Relaxed surfaces of Hg4CdTeSe4 (I-4m2)

Miller indices refer to the conventional cell with roughly a = 4.5 Å, c = 31.6 Å. A slab's termination, or an adsorbate's site, needn't be the most stable one. Unless it was free, the lattice is the bulk crystal's, which may come from another functional.

A (001) slab with C added as an adsorbate (CCd2Hg8Se8Te2), relaxed in RPBE with the first 15 atoms held:
21
Lattice="6.4232 0 0 0 6.4232 0 0 0 30.4246" pbc="T T F"
Hg 0 3.212 7.369
Te 1.876 1.335 7.671
Te 4.547 5.088 7.671
Hg 0 0 9.498
Hg 3.212 3.212 9.498
Se 4.817 1.606 11.075
Se 1.606 4.817 11.075
Hg 3.212 0 12.648
Hg 0 3.212 12.648
Se 1.606 1.606 14.214
Se 4.817 4.817 14.214
Cd 0 0 15.741
Cd 3.212 3.212 15.741
Se 4.817 1.606 17.268
Se 1.606 4.817 17.268
Hg 0.019 3.213 18.843
Hg 3.201 6.397 18.899
Se 6.092 2.83 21.547
Se 3.671 0.409 21.59
C 4.884 1.62 21.922
Hg 2.582 3.964 25.596

A (001) slab with C added as an adsorbate (CCd2Hg8Se8Te2), relaxed in RPBE with the first 15 atoms held:
21
Lattice="6.4232 0 0 0 6.4232 0 0 0 30.4246" pbc="T T F"
Hg 0 3.212 7.369
Te 1.876 1.335 7.671
Te 4.547 5.088 7.671
Hg 0 0 9.498
Hg 3.212 3.212 9.498
Se 4.817 1.606 11.075
Se 1.606 4.817 11.075
Hg 3.212 0 12.648
Hg 0 3.212 12.648
Se 1.606 1.606 14.214
Se 4.817 4.817 14.214
Cd 0 0 15.741
Cd 3.212 3.212 15.741
Se 4.817 1.606 17.268
Se 1.606 4.817 17.268
Hg 3.153 6.35 18.614
Hg 5.468 2.239 19.831
Se 3.319 0.08 21.299
C 4.59 1.364 21.736
Hg 0.723 3.934 21.813
Se 5.066 1.861 23.371

A (001) slab with C added as an adsorbate (CCd2Hg8Se8Te2), relaxed in RPBE with the first 15 atoms held:
21
Lattice="6.4232 0 0 0 6.4232 0 0 0 30.4246" pbc="T T F"
Hg 0 3.212 7.369
Te 1.876 1.335 7.671
Te 4.547 5.088 7.671
Hg 0 0 9.498
Hg 3.212 3.212 9.498
Se 4.817 1.606 11.075
Se 1.606 4.817 11.075
Hg 3.212 0 12.648
Hg 0 3.212 12.648
Se 1.606 1.606 14.214
Se 4.817 4.817 14.214
Cd 0 0 15.741
Cd 3.212 3.212 15.741
Se 4.817 1.606 17.268
Se 1.606 4.817 17.268
Hg 3.127 6.327 18.678
Hg 6.116 2.869 19.379
Se 3.832 0.576 21.08
Se 6.329 3.044 22.216
Hg 2.308 5.466 22.228
C 0.967 4.106 23.064

A (001) slab with C added as an adsorbate (CCd2Hg8Se8Te2), relaxed in RPBE with the first 17 atoms held:
21
Lattice="6.4232 0 0 0 6.4232 0 0 0 30.4246" pbc="T T F"
Hg 0 0 7.23
Se 1.749 1.751 7.458
Se 4.674 4.672 7.458
Hg 3.212 0 9.09
Hg 0 3.212 9.09
Se 4.817 1.606 10.657
Se 1.606 4.817 10.657
Cd 0 0 12.183
Cd 3.212 3.212 12.183
Se 1.606 1.606 13.71
Se 4.817 4.817 13.71
Hg 3.212 0 15.277
Hg 0 3.212 15.277
Se 4.817 1.606 16.849
Se 1.606 4.817 16.849
Hg 0 0 18.427
Hg 3.212 3.212 18.427
C 3.905 2.532 20.415
Te 5.364 1.073 20.833
Te 3.161 3.313 22.116
Hg 1.196 6.374 25.503

A (001) slab with C added as an adsorbate (CCd2Hg8Se8Te2), relaxed in RPBE with the first 15 atoms held:
21
Lattice="6.4232 0 0 0 6.4232 0 0 0 30.4246" pbc="T T F"
Hg 0 3.212 7.369
Te 1.876 1.335 7.671
Te 4.547 5.088 7.671
Hg 0 0 9.498
Hg 3.212 3.212 9.498
Se 4.817 1.606 11.075
Se 1.606 4.817 11.075
Hg 3.212 0 12.648
Hg 0 3.212 12.648
Se 1.606 1.606 14.214
Se 4.817 4.817 14.214
Cd 0 0 15.741
Cd 3.212 3.212 15.741
Se 4.817 1.606 17.268
Se 1.606 4.817 17.268
Hg 0.405 3.21 18.891
Hg 3.27 0.704 19.091
Hg 4.768 4.564 20.651
C 2.065 0.523 20.861
Se 0.59 1.651 21.024
Se 2.443 5.821 22.228

A (001) slab with Hg6Se4Te2 beyond the crystal's formula (Cd2Hg14Se12Te4), relaxed in r2SCAN+rVV10:
32
Lattice="6.2282 0 0 0 6.2282 0 0 0 39.3359" pbc="T T F"
Hg 0 0 8.454
Se 1.731 1.731 8.592
Se 4.497 4.497 8.592
Hg 3.114 0 10.187
Hg 0 3.114 10.187
Te 4.701 1.527 11.934
Te 1.527 4.701 11.934
Hg 3.114 3.114 13.579
Hg 0 0 13.733
Se 1.58 1.58 15.176
Se 4.648 4.648 15.176
Hg 3.114 0 16.687
Hg 0 3.114 16.687
Se 4.677 1.551 18.195
Se 1.551 4.677 18.195
Cd 0 0 19.682
Cd 3.114 3.114 19.654
Se 1.563 1.563 21.141
Se 4.665 4.665 21.141
Hg 3.114 0 22.649
Hg 0 3.114 22.649
Se 4.694 1.534 24.16
Se 1.534 4.694 24.16
Hg 3.114 3.114 25.602
Hg 0 0 25.756
Te 1.587 1.587 27.402
Te 4.641 4.641 27.402
Hg 3.114 0 29.149
Hg 0 3.114 29.149
Se 4.846 1.383 30.744
Se 1.383 4.846 30.744
Hg 3.114 3.114 30.882

A (001) slab with Cd2Hg2Se4 beyond the crystal's formula (Cd4Hg10Se12Te2), relaxed in r2SCAN+rVV10:
28
Lattice="6.2282 0 0 0 6.2282 0 0 0 35.7914" pbc="T T F"
Hg 0 0 8.491
Se 1.735 1.731 8.615
Se 4.493 4.497 8.615
Cd 0 3.114 10.148
Cd 3.114 0 10.158
Se 4.725 1.509 11.649
Se 1.503 4.719 11.649
Hg 3.114 3.114 12.991
Hg 0 0 13.314
Se 1.629 1.58 14.656
Se 4.599 4.648 14.656
Hg 0 3.114 16.09
Hg 3.114 0 16.257
Te 4.735 1.557 17.896
Te 1.493 4.671 17.896
Hg 3.114 3.114 19.535
Hg 0 0 19.701
Se 1.629 1.534 21.135
Se 4.599 4.694 21.135
Hg 0 3.114 22.478
Hg 3.114 0 22.801
Se 4.725 1.605 24.142
Se 1.503 4.623 24.142
Cd 0 0 25.644
Cd 3.114 3.114 25.633
Se 1.735 1.383 27.176
Se 4.493 4.845 27.176
Hg 0 3.114 27.3

A (001) slab with Cd2Hg6Se8 beyond the crystal's formula (Cd4Hg14Se16Te2), relaxed in r2SCAN+rVV10:
36
Lattice="6.2282 0 0 0 6.2282 0 0 0 41.8427" pbc="T T F"
Hg 0 0 8.474
Se 1.731 1.732 8.608
Se 4.497 4.496 8.608
Hg 3.114 0 10.177
Hg 0 3.114 10.181
Se 4.682 1.545 11.716
Se 1.546 4.683 11.716
Cd 0 0 13.21
Cd 3.114 3.114 13.165
Se 1.565 1.565 14.661
Se 4.663 4.663 14.661
Hg 3.114 0 16.167
Hg 0 3.114 16.167
Se 4.674 1.555 17.678
Se 1.554 4.674 17.678
Hg 0 0 19.202
Hg 3.114 3.114 19.189
Te 1.562 1.557 20.921
Te 4.666 4.671 20.921
Hg 0 3.114 22.64
Hg 3.114 0 22.654
Se 4.674 1.56 24.165
Se 1.554 4.669 24.165
Hg 0 0 25.676
Hg 3.114 3.114 25.676
Se 1.565 1.549 27.182
Se 4.663 4.679 27.182
Cd 0 3.114 28.633
Cd 3.114 0 28.678
Se 4.682 1.569 30.126
Se 1.546 4.659 30.126
Hg 0 0 31.661
Hg 3.114 3.114 31.666
Se 1.731 1.382 33.234
Se 4.497 4.847 33.234
Hg 0 3.114 33.369

A (001) slab with O added as an adsorbate (Cd2Hg8OSe8Te2), relaxed in RPBE with the first 17 atoms held:
21
Lattice="6.4232 0 0 0 6.4232 0 0 0 30.4246" pbc="T T F"
Hg 0 0 7.23
Se 1.749 1.751 7.458
Se 4.674 4.672 7.458
Hg 3.212 0 9.09
Hg 0 3.212 9.09
Se 4.817 1.606 10.657
Se 1.606 4.817 10.657
Cd 0 0 12.183
Cd 3.212 3.212 12.183
Se 1.606 1.606 13.71
Se 4.817 4.817 13.71
Hg 3.212 0 15.277
Hg 0 3.212 15.277
Se 4.817 1.606 16.849
Se 1.606 4.817 16.849
Hg 0 0 18.427
Hg 3.212 3.212 18.427
Te 1.863 1.259 20.292
O 5.067 6.16 20.316
Hg 6.119 2.768 20.838
Te 4.07 4.594 20.828

A (001) slab with O added as an adsorbate (Cd2Hg8OSe8Te2), relaxed in RPBE with the first 15 atoms held:
21
Lattice="6.4232 0 0 0 6.4232 0 0 0 30.4246" pbc="T T F"
Hg 0 3.212 7.369
Te 1.876 1.335 7.671
Te 4.547 5.088 7.671
Hg 0 0 9.498
Hg 3.212 3.212 9.498
Se 4.817 1.606 11.075
Se 1.606 4.817 11.075
Hg 3.212 0 12.648
Hg 0 3.212 12.648
Se 1.606 1.606 14.214
Se 4.817 4.817 14.214
Cd 0 0 15.741
Cd 3.212 3.212 15.741
Se 4.817 1.606 17.268
Se 1.606 4.817 17.268
Hg 6.159 3.454 18.693
Hg 3.197 6.421 18.948
O 1.321 2.892 20.531
Se 4.643 4.631 20.576
Hg 0.185 6.141 21.031
Se 2.09 1.438 21.064

A (001) slab with CO added as an adsorbate (CCd2Hg8OSe8Te2), relaxed in RPBE with the first 17 atoms held:
22
Lattice="6.4232 0 0 0 6.4232 0 0 0 30.4246" pbc="T T F"
Hg 0 0 7.23
Se 1.749 1.751 7.458
Se 4.674 4.672 7.458
Hg 3.212 0 9.09
Hg 0 3.212 9.09
Se 4.817 1.606 10.657
Se 1.606 4.817 10.657
Cd 0 0 12.183
Cd 3.212 3.212 12.183
Se 1.606 1.606 13.71
Se 4.817 4.817 13.71
Hg 3.212 0 15.277
Hg 0 3.212 15.277
Se 4.817 1.606 16.849
Se 1.606 4.817 16.849
Hg 0 0 18.427
Hg 3.212 3.212 18.427
Te 1.874 1.335 20.25
Te 4.549 5.084 20.252
Hg 0.002 3.211 20.556
C 1.84 4.769 24.325
O 2.504 5.268 25.106

A (001) slab with CO added as an adsorbate (CCd2Hg8OSe8Te2), relaxed in RPBE with the first 15 atoms held:
22
Lattice="6.4232 0 0 0 6.4232 0 0 0 30.4246" pbc="T T F"
Hg 0 3.212 7.369
Te 1.876 1.335 7.671
Te 4.547 5.088 7.671
Hg 0 0 9.498
Hg 3.212 3.212 9.498
Se 4.817 1.606 11.075
Se 1.606 4.817 11.075
Hg 3.212 0 12.648
Hg 0 3.212 12.648
Se 1.606 1.606 14.214
Se 4.817 4.817 14.214
Cd 0 0 15.741
Cd 3.212 3.212 15.741
Se 4.817 1.606 17.268
Se 1.606 4.817 17.268
Hg 3.209 0.003 18.856
Hg 6.422 3.214 18.855
Se 1.749 1.751 20.482
Se 4.673 4.674 20.481
Hg 6.418 0.006 20.716
C 4.557 1.914 24.125
O 3.939 2.561 24.831
